Relaxed structures from a DFT study of CH3 adsorbed on Ir(111) precovered with 13.6 F per nm²

They can include metastable forms and reference structures, such as a clean host or a free molecule. Learned potentials proposed many of the starting structures, and made any amorphous part.

A slab (CF14H3Ir96), relaxed in rev-vdW-DF2 with the first 64 atoms held:
114
Lattice="10.9144 0 0 -5.4572 9.4522 0 0 0 27.5" pbc="T T F"
Ir 1.364 0.788 6
Ir 4.093 0.788 6
Ir 6.822 0.788 6
Ir 9.55 0.788 6
Ir 0 3.151 6
Ir 2.729 3.151 6
Ir 5.457 3.151 6
Ir 8.186 3.151 6
Ir -1.364 5.514 6
Ir 1.364 5.514 6
Ir 4.093 5.514 6
Ir 6.822 5.514 6
Ir -2.729 7.877 6
Ir 0 7.877 6
Ir 2.729 7.877 6
Ir 5.457 7.877 6
Ir 0 0 8.228
Ir 2.729 0 8.228
Ir 5.457 0 8.228
Ir 8.186 0 8.228
Ir -1.364 2.363 8.228
Ir 1.364 2.363 8.228
Ir 4.093 2.363 8.228
Ir 6.822 2.363 8.228
Ir -2.729 4.726 8.228
Ir 0 4.726 8.228
Ir 2.729 4.726 8.228
Ir 5.457 4.726 8.228
Ir -4.093 7.089 8.228
Ir -1.364 7.089 8.228
Ir 1.364 7.089 8.228
Ir 4.093 7.089 8.228
Ir 0 1.575 10.456
Ir 2.729 1.575 10.456
Ir 5.457 1.575 10.456
Ir 8.186 1.575 10.456
Ir -1.364 3.938 10.456
Ir 1.364 3.938 10.456
Ir 4.093 3.938 10.456
Ir 6.822 3.938 10.456
Ir -2.729 6.301 10.456
Ir 0 6.301 10.456
Ir 2.729 6.301 10.456
Ir 5.457 6.301 10.456
Ir -4.093 8.665 10.456
Ir -1.364 8.665 10.456
Ir 1.364 8.665 10.456
Ir 4.093 8.665 10.456
Ir 1.364 0.788 12.684
Ir 4.093 0.788 12.684
Ir 6.822 0.788 12.684
Ir 9.55 0.788 12.684
Ir 0 3.151 12.684
Ir 2.729 3.151 12.684
Ir 5.457 3.151 12.684
Ir 8.186 3.151 12.684
Ir -1.364 5.514 12.684
Ir 1.364 5.514 12.684
Ir 4.093 5.514 12.684
Ir 6.822 5.514 12.684
Ir -2.729 7.877 12.684
Ir 0 7.877 12.684
Ir 2.729 7.877 12.684
Ir 5.457 7.877 12.684
Ir -1.354 2.344 14.909
Ir 1.37 2.358 14.933
Ir 4.092 2.366 14.946
Ir 6.826 2.361 14.939
Ir 0.018 4.735 14.904
Ir 2.742 4.725 14.936
Ir 5.455 4.721 14.949
Ir 8.179 4.73 14.915
Ir -4.089 7.088 14.945
Ir -1.358 7.087 14.942
Ir 1.374 7.086 14.943
Ir 4.1 7.083 14.949
Ir -5.447 9.444 14.945
Ir -2.725 9.448 14.946
Ir 0.003 9.45 14.943
Ir 2.734 9.445 14.941
Ir -1.344 3.937 17.031
Ir 0.002 1.59 17.094
Ir 2.727 1.582 17.093
Ir 5.466 1.579 17.088
Ir 8.206 1.59 17.088
Ir 1.332 3.937 17.133
Ir 4.079 3.934 17.105
Ir 6.851 3.932 17.09
Ir -2.708 6.274 17.09
Ir 0.003 6.28 17.1
Ir 2.729 6.29 17.098
Ir 5.469 6.291 17.094
Ir -4.084 8.656 17.092
Ir -1.357 8.66 17.086
Ir 1.373 8.665 17.086
Ir 4.1 8.662 17.09
F -0.036 1.503 18.997
F 2.776 1.498 18.994
F 5.477 1.576 18.979
F 8.228 1.62 18.987
F 4.11 3.935 19.003
F 6.883 3.932 18.988
F -2.693 6.248 18.989
F 5.481 6.289 18.984
F -0.038 6.366 19.002
F 2.782 6.367 18.998
F -4.079 8.642 18.982
F -1.354 8.66 18.975
F 1.378 8.676 18.977
F 4.102 8.66 18.979
C 1.153 3.935 19.229
H 0.096 3.908 19.535
H 1.68 3.035 19.571
H 1.637 4.857 19.572

A slab (CF14H3Ir96), relaxed in rev-vdW-DF2 with the first 64 atoms held:
114
Lattice="10.9144 0 0 -5.4572 9.4522 0 0 0 27.5" pbc="T T F"
Ir 1.364 0.788 6
Ir 4.093 0.788 6
Ir 6.822 0.788 6
Ir 9.55 0.788 6
Ir 0 3.151 6
Ir 2.729 3.151 6
Ir 5.457 3.151 6
Ir 8.186 3.151 6
Ir -1.364 5.514 6
Ir 1.364 5.514 6
Ir 4.093 5.514 6
Ir 6.822 5.514 6
Ir -2.729 7.877 6
Ir 0 7.877 6
Ir 2.729 7.877 6
Ir 5.457 7.877 6
Ir 0 0 8.228
Ir 2.729 0 8.228
Ir 5.457 0 8.228
Ir 8.186 0 8.228
Ir -1.364 2.363 8.228
Ir 1.364 2.363 8.228
Ir 4.093 2.363 8.228
Ir 6.822 2.363 8.228
Ir -2.729 4.726 8.228
Ir 0 4.726 8.228
Ir 2.729 4.726 8.228
Ir 5.457 4.726 8.228
Ir -4.093 7.089 8.228
Ir -1.364 7.089 8.228
Ir 1.364 7.089 8.228
Ir 4.093 7.089 8.228
Ir 0 1.575 10.456
Ir 2.729 1.575 10.456
Ir 5.457 1.575 10.456
Ir 8.186 1.575 10.456
Ir -1.364 3.938 10.456
Ir 1.364 3.938 10.456
Ir 4.093 3.938 10.456
Ir 6.822 3.938 10.456
Ir -2.729 6.301 10.456
Ir 0 6.301 10.456
Ir 2.729 6.301 10.456
Ir 5.457 6.301 10.456
Ir -4.093 8.665 10.456
Ir -1.364 8.665 10.456
Ir 1.364 8.665 10.456
Ir 4.093 8.665 10.456
Ir 1.364 0.788 12.684
Ir 4.093 0.788 12.684
Ir 6.822 0.788 12.684
Ir 9.55 0.788 12.684
Ir 0 3.151 12.684
Ir 2.729 3.151 12.684
Ir 5.457 3.151 12.684
Ir 8.186 3.151 12.684
Ir -1.364 5.514 12.684
Ir 1.364 5.514 12.684
Ir 4.093 5.514 12.684
Ir 6.822 5.514 12.684
Ir -2.729 7.877 12.684
Ir 0 7.877 12.684
Ir 2.729 7.877 12.684
Ir 5.457 7.877 12.684
Ir 1.368 2.341 14.909
Ir -1.362 2.361 14.941
Ir 4.101 2.358 14.936
Ir 6.828 2.358 14.946
Ir -0.016 4.734 14.908
Ir 2.751 4.734 14.909
Ir 5.475 4.726 14.944
Ir 8.186 4.721 14.94
Ir -4.086 7.086 14.944
Ir -1.36 7.09 14.94
Ir 1.372 7.088 14.939
Ir 4.106 7.091 14.945
Ir -2.718 9.437 14.944
Ir 0.005 9.444 14.948
Ir 2.734 9.449 14.945
Ir 5.459 9.444 14.943
Ir 1.37 3.935 17.025
Ir 0.017 1.592 17.085
Ir 2.724 1.59 17.083
Ir 5.456 1.569 17.085
Ir 8.197 1.572 17.091
Ir -1.342 3.946 17.097
Ir 4.078 3.935 17.082
Ir 6.828 3.934 17.096
Ir 0.019 6.275 17.088
Ir 2.735 6.279 17.084
Ir 5.479 6.294 17.105
Ir -1.363 8.647 17.104
Ir -4.083 8.663 17.097
Ir 1.372 8.654 17.092
Ir 4.101 8.66 17.09
Ir -2.715 6.293 17.151
F 0.037 1.621 18.981
F 2.712 1.622 18.981
F 5.453 1.562 18.974
F 8.204 1.563 18.981
F 6.763 3.819 18.994
F -1.27 3.892 19.003
F 4.043 3.931 18.981
F 0.168 6.22 18.995
F 2.738 6.253 18.98
F 5.415 6.293 19.002
F -1.324 8.705 19.001
F 1.382 8.653 18.982
F 4.096 8.662 18.98
F -4.144 8.774 18.995
C -2.706 6.291 19.241
H 7.664 5.398 19.57
H -1.658 6.268 19.565
H -3.206 7.212 19.565
